Relaxed structures from a DFT study of CH adsorbed on Mo(110) precovered with 6.2 O per nm²

They can include metastable forms and reference structures, such as a clean host or a free molecule. Learned potentials proposed many of the starting structures, and made any amorphous part.

A slab (CHMo64O7), relaxed in rev-vdW-DF2 with the first 32 atoms held:
73
Lattice="10.9074 0 0 -3.6358 10.2836 0 0 0 22.5" pbc="T T F"
Mo 0 0 6
Mo 2.727 0 6
Mo 5.454 0 6
Mo 8.181 0 6
Mo -0.909 2.571 6
Mo 1.818 2.571 6
Mo 4.545 2.571 6
Mo 7.272 2.571 6
Mo -1.818 5.142 6
Mo 0.909 5.142 6
Mo 3.636 5.142 6
Mo 6.363 5.142 6
Mo -2.727 7.713 6
Mo 0 7.713 6
Mo 2.727 7.713 6
Mo 5.454 7.713 6
Mo 0.909 1.285 8.226
Mo 3.636 1.285 8.226
Mo 6.363 1.285 8.226
Mo 9.089 1.285 8.226
Mo 0 3.856 8.226
Mo 2.727 3.856 8.226
Mo 5.454 3.856 8.226
Mo 8.181 3.856 8.226
Mo -0.909 6.427 8.226
Mo 1.818 6.427 8.226
Mo 4.545 6.427 8.226
Mo 7.272 6.427 8.226
Mo -1.818 8.998 8.226
Mo 0.909 8.998 8.226
Mo 3.636 8.998 8.226
Mo 6.363 8.998 8.226
Mo 2.747 0.032 10.429
Mo -0.9 2.568 10.438
Mo 1.816 2.583 10.411
Mo 4.535 2.56 10.44
Mo 7.268 2.558 10.433
Mo 0 7.713 10.445
Mo -0.005 0.018 10.492
Mo 8.184 0.005 10.504
Mo 0.905 5.14 10.502
Mo 3.632 5.135 10.501
Mo 6.34 5.099 10.452
Mo 9.084 5.134 10.516
Mo 2.72 7.711 10.472
Mo 5.447 7.719 10.458
Mo 8.17 7.72 10.459
Mo 1.829 10.275 10.489
Mo 3.553 1.34 12.582
Mo -1.722 9.011 12.584
Mo 0.882 1.299 12.671
Mo 6.3 1.331 12.691
Mo 9.043 1.3 12.69
Mo 0.086 3.833 12.683
Mo 2.819 3.822 12.706
Mo 5.553 3.838 12.678
Mo 8.282 3.819 12.7
Mo 7.117 6.386 12.656
Mo -1.031 6.516 12.731
Mo 1.687 6.497 12.66
Mo 4.488 6.475 12.691
Mo 6.475 8.903 12.744
Mo 0.883 9.014 12.705
Mo 3.722 8.953 12.657
O 7.658 0.291 13.826
O 10.444 0.326 13.844
O 4.891 0.363 13.817
O -1.247 4.835 13.845
O 1.453 4.862 13.822
O 4.168 4.867 13.836
O 6.91 4.767 13.881
C -2.724 7.725 13.861
H -2.703 7.709 14.965

A slab (CHMo64O7), relaxed in rev-vdW-DF2 with the first 32 atoms held:
73
Lattice="10.9074 0 0 -3.6358 10.2836 0 0 0 22.5" pbc="T T F"
Mo 0 0 6
Mo 2.727 0 6
Mo 5.454 0 6
Mo 8.181 0 6
Mo -0.909 2.571 6
Mo 1.818 2.571 6
Mo 4.545 2.571 6
Mo 7.272 2.571 6
Mo -1.818 5.142 6
Mo 0.909 5.142 6
Mo 3.636 5.142 6
Mo 6.363 5.142 6
Mo -2.727 7.713 6
Mo 0 7.713 6
Mo 2.727 7.713 6
Mo 5.454 7.713 6
Mo 0.909 1.285 8.226
Mo 3.636 1.285 8.226
Mo 6.363 1.285 8.226
Mo 9.089 1.285 8.226
Mo 0 3.856 8.226
Mo 2.727 3.856 8.226
Mo 5.454 3.856 8.226
Mo 8.181 3.856 8.226
Mo -0.909 6.427 8.226
Mo 1.818 6.427 8.226
Mo 4.545 6.427 8.226
Mo 7.272 6.427 8.226
Mo -1.818 8.998 8.226
Mo 0.909 8.998 8.226
Mo 3.636 8.998 8.226
Mo 6.363 8.998 8.226
Mo 8.169 0.008 10.437
Mo 0.905 5.143 10.437
Mo 3.656 5.164 10.417
Mo 6.353 5.155 10.409
Mo 7.23 10.262 10.439
Mo 2.692 0.024 10.459
Mo 5.429 0.019 10.51
Mo 1.802 2.586 10.465
Mo 4.536 2.592 10.5
Mo 7.263 2.587 10.454
Mo 9.991 2.569 10.485
Mo -1.812 5.131 10.454
Mo -0.011 7.712 10.501
Mo 2.719 7.719 10.51
Mo 5.459 7.699 10.488
Mo 8.181 7.703 10.503
Mo 0.835 1.199 12.629
Mo 8.104 3.905 12.566
Mo 2.673 3.992 12.605
Mo 6.312 1.236 12.671
Mo 9.031 1.3 12.688
Mo 5.447 3.849 12.672
Mo 0.008 3.874 12.722
Mo -0.791 6.433 12.685
Mo 4.636 6.396 12.685
Mo 7.365 6.393 12.702
Mo 1.914 6.451 12.706
Mo 3.623 9.033 12.681
Mo -1.881 9.065 12.697
Mo 0.71 9.144 12.725
Mo 6.203 9.064 12.669
Mo 3.464 1.382 12.754
O 4.938 2.259 13.838
C 1.745 2.607 13.849
O 9.441 2.956 13.806
O 3.299 7.396 13.848
O 6.02 7.407 13.831
O -2.189 7.45 13.825
O 0.545 7.41 13.863
O 2.249 9.927 13.86
H 1.716 2.612 14.954

A slab (CHMo64O7), relaxed in rev-vdW-DF2 with the first 32 atoms held:
73
Lattice="10.9074 0 0 -3.6358 10.2836 0 0 0 22.5" pbc="T T F"
Mo 0 0 6
Mo 2.727 0 6
Mo 5.454 0 6
Mo 8.181 0 6
Mo -0.909 2.571 6
Mo 1.818 2.571 6
Mo 4.545 2.571 6
Mo 7.272 2.571 6
Mo -1.818 5.142 6
Mo 0.909 5.142 6
Mo 3.636 5.142 6
Mo 6.363 5.142 6
Mo -2.727 7.713 6
Mo 0 7.713 6
Mo 2.727 7.713 6
Mo 5.454 7.713 6
Mo 0.909 1.285 8.226
Mo 3.636 1.285 8.226
Mo 6.363 1.285 8.226
Mo 9.089 1.285 8.226
Mo 0 3.856 8.226
Mo 2.727 3.856 8.226
Mo 5.454 3.856 8.226
Mo 8.181 3.856 8.226
Mo -0.909 6.427 8.226
Mo 1.818 6.427 8.226
Mo 4.545 6.427 8.226
Mo 7.272 6.427 8.226
Mo -1.818 8.998 8.226
Mo 0.909 8.998 8.226
Mo 3.636 8.998 8.226
Mo 6.363 8.998 8.226
Mo 0.008 0.039 10.446
Mo -0.895 2.586 10.436
Mo 1.795 2.582 10.41
Mo 4.53 2.556 10.444
Mo 7.283 2.564 10.439
Mo 3.604 5.102 10.448
Mo 0.004 7.704 10.44
Mo 5.419 7.722 10.445
Mo 8.188 0.014 10.523
Mo 0.902 5.143 10.496
Mo 6.35 5.139 10.514
Mo 9.078 5.147 10.502
Mo 2.712 7.725 10.468
Mo 8.167 7.737 10.491
Mo -0.906 10.281 10.467
Mo 1.831 10.278 10.493
Mo 0.909 1.312 12.633
Mo 3.575 1.348 12.578
Mo -1.746 8.962 12.626
Mo 6.314 1.315 12.698
Mo 8.997 1.357 12.694
Mo 0.075 3.811 12.708
Mo 2.792 3.825 12.682
Mo 8.257 3.841 12.697
Mo 5.545 3.85 12.685
Mo 4.371 6.391 12.651
Mo -1.024 6.482 12.655
Mo 1.722 6.494 12.679
Mo 7.075 6.519 12.726
Mo 0.888 9.012 12.68
Mo 6.456 9.041 12.697
Mo 3.773 8.914 12.754
O 4.884 0.372 13.815
O -1.291 4.875 13.83
O 1.43 4.87 13.828
O -3.116 9.994 13.837
O 7.686 0.358 13.868
O 4.152 4.768 13.864
O 6.923 4.84 13.856
C 5.418 7.699 13.885
H 5.441 7.671 14.989
